Relaxed structures: I-42d CuInSe2(101) on I-42d CuAlSe2(101)

1 cell of CuInSe2(101) on 1 of CuAlSe2(101), with [010] along [010]; the film is strained by −3.6% and −4.9% in the plane and +4.6% along its normal. The learned potential PET-MAD placed the film on the substrate, for up to three pairs of terminations. DFT then relaxed up to 6 Å on each side of the interface, with the rest of the substrate held and the rest of the film rigid, and the same atoms of each slab alone.

The interface (10 Al, 20 Cu, 10 In and 40 Se atoms), relaxed in r2SCAN+rVV10:
80
Lattice="5.5753 0 0 2.7877 6.1718 0 0 0 64" pbc="T T F"
Se 3.804 1.655 6.526
Cu 5.459 0.36 7.311
Cu 5.234 2.908 7.863
Se 4.31 5.214 8.151
Al 2.887 1.017 8.603
Se 1.459 2.843 9.365
Al 2.794 4.758 9.957
Se 4.179 0.419 10.575
Cu 5.575 2.277 11.193
Se 4.17 4.128 11.822
Cu 5.575 5.986 12.444
Se 1.394 1.677 13.076
Al 2.788 3.53 13.687
Se 6.98 5.387 14.309
Al 5.575 1.073 14.931
Se 4.181 2.926 15.542
Cu 5.575 4.789 16.174
Se 1.382 0.475 16.796
Cu 2.788 2.333 17.418
Se 6.969 4.195 18.05
Al 2.788 6.048 18.661
Se 4.193 1.734 19.283
Al 5.575 3.592 19.905
Se 4.181 5.444 20.517
Cu 2.788 1.135 21.148
Se 1.382 2.993 21.77
Cu 2.788 4.851 22.392
Se 4.181 0.542 23.024
Al 5.575 2.394 23.636
Se 4.193 4.252 24.257
Al 5.575 6.11 24.879
Se 1.395 1.791 25.487
Cu 2.772 3.662 26.113
Se 6.964 5.523 26.74
Cu 5.582 1.204 27.367
Se 4.187 3.075 27.973
Al 5.581 4.917 28.599
Se 1.425 0.61 29.221
Al 2.805 2.474 29.829
Se 6.979 4.316 30.454
Cu 5.554 0.024 31.051
Se 4.24 1.923 31.65
Cu 5.591 3.779 32.342
Se 4.093 5.541 32.925
In 2.76 1.342 33.703
Se 6.691 3.209 34.39
In 2.762 5.061 35.1
Se 4.105 0.877 35.876
Cu 5.575 2.66 36.432
Se 4.321 4.562 37.104
Cu 2.829 0.255 37.791
Se 1.312 2.004 38.313
In 2.801 3.94 39.112
Se 6.725 5.79 39.812
In 5.591 1.466 40.513
Se 4.1 3.402 41.308
Cu 5.614 5.153 41.831
Se 1.534 0.846 42.521
Cu 2.829 2.71 43.207
Se 6.887 4.459 43.73
In 5.589 0.223 44.529
Se 3.938 2.073 45.228
In 5.591 3.921 45.929
Se 4.1 5.857 46.725
Cu 2.827 1.436 47.248
Se 1.534 3.3 47.938
Cu 2.829 5.165 48.624
Se 4.099 0.742 49.147
In 5.589 2.678 49.945
Se 3.938 4.527 50.645
In 2.804 0.204 51.346
Se 1.349 2.181 52.126
Cu 2.779 3.999 52.681
Se 7.108 5.898 53.376
Cu 5.787 1.502 54.125
Se 4.277 3.362 54.422
In 5.552 5.412 55.426
In 2.393 3.035 56.091
Se 1.038 0.918 56.272
Se 6.974 4.85 57.474

The slab of I-42d CuAlSe2(101) alone (10 Al, 10 Cu and 20 Se atoms), relaxed in r2SCAN+rVV10:
40
Lattice="5.5753 0 0 2.7877 6.1718 0 0 0 38.4" pbc="T T F"
Se 3.804 1.655 7.263
Cu 5.459 0.36 8.047
Cu 5.234 2.908 8.6
Se 4.31 5.214 8.888
Al 2.887 1.017 9.34
Se 1.459 2.843 10.102
Al 2.794 4.758 10.694
Se 4.179 0.419 11.312
Cu 5.575 2.277 11.929
Se 4.17 4.128 12.559
Cu 5.575 5.986 13.181
Se 1.394 1.677 13.813
Al 2.788 3.53 14.424
Se 6.98 5.387 15.046
Al 5.575 1.073 15.668
Se 4.181 2.926 16.279
Cu 5.575 4.789 16.911
Se 1.382 0.475 17.533
Cu 2.788 2.333 18.155
Se 6.969 4.195 18.787
Al 2.788 6.048 19.398
Se 4.193 1.734 20.02
Al 5.575 3.592 20.642
Se 4.181 5.444 21.253
Cu 2.788 1.135 21.885
Se 1.382 2.993 22.507
Cu 2.788 4.851 23.129
Se 4.181 0.542 23.761
Al 5.575 2.394 24.372
Se 4.193 4.252 24.994
Al 5.575 6.11 25.616
Se 1.406 1.795 26.223
Cu 2.776 3.67 26.917
Se 6.964 5.561 27.489
Cu 5.737 1.156 28.197
Se 4.299 3.055 28.655
Al 5.596 4.994 29.403
Al 2.344 2.639 29.887
Se 1.358 0.543 30.174
Se 6.99 4.309 31.153

The strained slab of I-42d CuInSe2(101) alone (10 Cu, 10 In and 20 Se atoms), relaxed in r2SCAN+rVV10:
40
Lattice="5.5753 0 0 2.7877 6.1718 0 0 0 40.32" pbc="T T F"
Se 3.878 2.069 7.038
Cu 5.45 0.702 7.85
Cu 5.222 3.248 8.508
Se 4.22 5.502 8.755
In 2.925 1.405 9.355
Se 6.779 3.17 10.239
In 2.779 5.133 10.9
Se 4.081 0.903 11.667
Cu 5.576 2.653 12.236
Se 4.321 4.562 12.901
Cu 2.829 0.255 13.587
Se 1.312 2.004 14.11
In 2.801 3.94 14.909
Se 6.725 5.79 15.608
In 5.591 1.466 16.309
Se 4.1 3.402 17.105
Cu 5.614 5.153 17.628
Se 1.534 0.846 18.318
Cu 2.829 2.71 19.004
Se 6.887 4.459 19.527
In 5.589 0.223 20.325
Se 3.938 2.073 21.025
In 5.591 3.921 21.726
Se 4.1 5.857 22.521
Cu 2.827 1.436 23.045
Se 1.534 3.3 23.734
Cu 2.829 5.165 24.421
Se 4.099 0.742 24.943
In 5.589 2.678 25.742
Se 3.938 4.527 26.442
In 2.804 0.204 27.143
Se 1.349 2.181 27.922
Cu 2.779 3.999 28.478
Se 7.108 5.898 29.172
Cu 5.787 1.502 29.922
Se 4.277 3.362 30.219
In 5.552 5.412 31.223
In 2.393 3.035 31.887
Se 1.038 0.918 32.069
Se 6.974 4.85 33.271

The interface (10 Al, 20 Cu, 10 In and 40 Se atoms), relaxed in r2SCAN+rVV10:
80
Lattice="5.5753 0 0 2.7877 6.1718 0 0 0 64.8" pbc="T T F"
Se 4.197 5.327 6.875
Se 1.351 2.928 7.835
Al 2.342 0.839 8.122
Al 2.795 4.652 8.622
Se 4.282 0.416 9.377
Cu 5.751 2.303 9.817
Se 4.17 4.068 10.531
Cu 5.533 5.962 11.106
Se 1.403 1.677 11.803
Al 2.788 3.53 12.399
Se 6.98 5.387 13.021
Al 5.575 1.073 13.642
Se 4.181 2.926 14.254
Cu 5.575 4.789 14.886
Se 1.382 0.475 15.508
Cu 2.788 2.333 16.129
Se 6.969 4.195 16.761
Al 2.788 6.048 17.373
Se 4.193 1.734 17.995
Al 5.575 3.592 18.616
Se 4.181 5.444 19.228
Cu 2.788 1.135 19.86
Se 1.382 2.993 20.482
Cu 2.788 4.851 21.104
Se 4.181 0.542 21.735
Al 5.575 2.394 22.347
Se 4.193 4.252 22.969
Al 5.575 6.11 23.591
Se 1.394 1.791 24.202
Cu 2.788 3.654 24.834
Se 6.958 5.511 25.456
Cu 5.573 1.197 26.073
Se 4.182 3.064 26.695
Al 5.573 4.913 27.321
Se 1.412 0.607 27.932
Al 2.793 2.468 28.557
Se 6.963 4.311 29.184
Cu 5.552 0.014 29.762
Se 4.227 1.903 30.378
Cu 5.569 3.765 31.064
Se 4.077 5.53 31.645
In 2.744 1.329 32.431
Se 6.681 3.2 33.109
In 2.751 5.055 33.827
Se 4.079 0.859 34.611
Cu 5.568 2.631 35.141
Se 4.298 4.522 35.828
Cu 2.77 0.252 36.506
Se 1.288 2.022 37.044
In 2.757 3.995 37.834
Se 6.681 5.845 38.533
In 5.547 1.522 39.235
Se 4.056 3.458 40.03
Cu 5.57 5.208 40.553
Se 1.489 0.901 41.243
Cu 2.784 2.765 41.929
Se 6.843 4.514 42.452
In 5.545 0.278 43.251
Se 3.893 2.128 43.95
In 5.547 3.976 44.651
Se 4.056 5.912 45.447
Cu 2.782 1.491 45.97
Se 7.065 3.356 46.66
Cu 2.784 5.22 47.346
Se 4.055 0.797 47.869
In 5.545 2.733 48.667
Se 3.893 4.583 49.367
In 2.759 0.259 50.068
Se 1.268 2.195 50.864
Cu 2.782 3.946 51.387
Se 7.065 5.81 52.076
Cu 5.572 1.503 52.763
Se 4.05 3.268 53.305
In 5.53 5.208 54.075
Se 1.18 0.995 54.748
In 2.889 2.775 55.621
Se 6.992 4.865 56.2
Cu 5.196 0.935 56.483
Cu 5.44 3.48 57.095
Se 3.851 2.137 57.935

The slab of I-42d CuAlSe2(101) alone (10 Al, 10 Cu and 20 Se atoms), relaxed in r2SCAN+rVV10:
40
Lattice="5.5753 0 0 2.7877 6.1718 0 0 0 38.4" pbc="T T F"
Se 4.197 5.327 7.262
Se 1.351 2.928 8.222
Al 2.342 0.839 8.509
Al 2.795 4.652 9.009
Se 4.282 0.416 9.764
Cu 5.751 2.303 10.204
Se 4.17 4.068 10.918
Cu 5.533 5.962 11.493
Se 1.403 1.677 12.19
Al 2.788 3.53 12.786
Se 6.98 5.387 13.408
Al 5.575 1.073 14.03
Se 4.181 2.926 14.641
Cu 5.575 4.789 15.273
Se 1.382 0.475 15.895
Cu 2.788 2.333 16.517
Se 6.969 4.195 17.149
Al 2.788 6.048 17.76
Se 4.193 1.734 18.382
Al 5.575 3.592 19.004
Se 4.181 5.444 19.615
Cu 2.788 1.135 20.247
Se 1.382 2.993 20.869
Cu 2.788 4.851 21.491
Se 4.181 0.542 22.123
Al 5.575 2.394 22.734
Se 4.193 4.252 23.356
Al 5.575 6.11 23.978
Se 1.394 1.791 24.59
Cu 2.788 3.654 25.221
Se 6.958 5.511 25.843
Cu 5.577 1.194 26.474
Se 4.178 3.051 27.094
Al 5.585 4.883 27.706
Se 1.46 0.629 28.303
Al 2.89 2.448 29.06
Se 7.09 4.41 29.529
Cu 5.255 0.543 29.807
Cu 5.46 3.105 30.42
Se 3.798 1.788 31.134

The strained slab of I-42d CuInSe2(101) alone (10 Cu, 10 In and 20 Se atoms), relaxed in r2SCAN+rVV10:
40
Lattice="5.5753 0 0 2.7877 6.1718 0 0 0 40.32" pbc="T T F"
Se 4.105 5.572 7.015
Se 6.559 3.311 8.261
In 2.367 1.205 8.377
In 2.72 4.993 9.087
Se 4.216 0.872 10.084
Cu 5.709 2.739 10.401
Se 4.268 4.52 11.143
Cu 2.748 0.238 11.843
Se 1.294 2.045 12.382
In 2.757 4.016 13.175
Se 6.681 5.865 13.875
In 5.547 1.542 14.576
Se 4.056 3.478 15.371
Cu 5.57 5.229 15.895
Se 1.49 0.921 16.584
Cu 2.784 2.785 17.271
Se 6.843 4.535 17.793
In 5.545 0.298 18.592
Se 3.893 2.148 19.291
In 5.547 3.996 19.993
Se 4.056 5.933 20.788
Cu 2.783 1.512 21.311
Se 7.065 3.376 22.001
Cu 2.784 5.24 22.687
Se 4.055 0.818 23.21
In 5.545 2.753 24.009
Se 3.893 4.603 24.708
In 2.759 0.279 25.409
Se 1.269 2.216 26.205
Cu 2.783 3.966 26.728
Se 7.065 5.83 27.418
Cu 5.572 1.523 28.104
Se 4.051 3.288 28.646
In 5.531 5.229 29.417
Se 1.18 1.015 30.089
In 2.889 2.795 30.962
Se 6.992 4.885 31.542
Cu 5.197 0.955 31.825
Cu 5.44 3.5 32.436
Se 3.851 2.157 33.276

The interface (10 Al, 20 Cu, 10 In and 40 Se atoms), relaxed in r2SCAN+rVV10:
80
Lattice="5.5753 0 0 2.7877 6.1718 0 0 0 64.8" pbc="T T F"
Se 3.804 1.655 6.762
Cu 5.459 0.36 7.547
Cu 5.234 2.908 8.099
Se 4.31 5.214 8.387
Al 2.887 1.017 8.84
Se 1.459 2.843 9.601
Al 2.794 4.758 10.194
Se 4.179 0.419 10.811
Cu 5.575 2.277 11.429
Se 4.17 4.128 12.058
Cu 5.575 5.986 12.68
Se 1.394 1.677 13.312
Al 2.788 3.53 13.924
Se 6.98 5.387 14.545
Al 5.575 1.073 15.167
Se 4.181 2.926 15.779
Cu 5.575 4.789 16.411
Se 1.382 0.475 17.032
Cu 2.788 2.333 17.654
Se 6.969 4.195 18.286
Al 2.788 6.048 18.898
Se 4.193 1.734 19.52
Al 5.575 3.592 20.141
Se 4.181 5.444 20.753
Cu 2.788 1.135 21.385
Se 1.382 2.993 22.007
Cu 2.788 4.851 22.628
Se 4.181 0.542 23.26
Al 5.575 2.394 23.872
Se 4.193 4.252 24.494
Al 5.575 6.11 25.115
Se 1.389 1.784 25.732
Cu 2.781 3.647 26.349
Se 6.969 5.513 26.973
Cu 5.621 1.174 27.642
Se 4.193 3.049 28.204
Al 5.535 4.95 28.806
Se 1.361 0.554 29.547
Al 2.759 2.404 30.011
Se 7.094 4.4 30.597
Se 4.169 1.704 31.848
In 5.497 3.809 32.611
Se 3.825 5.66 33.157
In 2.662 1.274 33.979
Se 6.859 3.303 34.757
Cu 2.842 5.067 35.214
Se 4.282 0.753 35.928
Cu 5.526 2.656 36.623
Se 4.058 4.438 37.161
In 2.743 0.236 37.946
Se 1.092 2.085 38.646
In 2.745 3.934 39.347
Se 6.83 5.87 40.143
Cu 5.556 1.449 40.666
Se 4.263 3.313 41.356
Cu 5.558 5.177 42.042
Se 1.253 0.755 42.565
In 2.743 2.69 43.363
Se 6.667 4.54 44.063
In 5.533 0.217 44.764
Se 4.042 2.153 45.559
Cu 5.556 3.903 46.083
Se 4.263 5.768 46.772
Cu 2.77 1.46 47.459
Se 6.829 3.21 47.981
In 2.743 5.145 48.78
Se 3.879 0.823 49.479
In 5.533 2.671 50.181
Se 4.042 4.607 50.976
Cu 2.768 0.186 51.499
Se 1.475 2.051 52.189
Cu 2.77 3.915 52.875
Se 6.824 5.68 53.417
In 5.517 1.449 54.188
Se 3.954 3.407 54.86
In 5.663 5.187 55.733
Se 1.403 1.105 56.313
Cu 2.395 3.347 56.596
Cu 8.214 5.892 57.207
Se 6.625 4.549 58.047
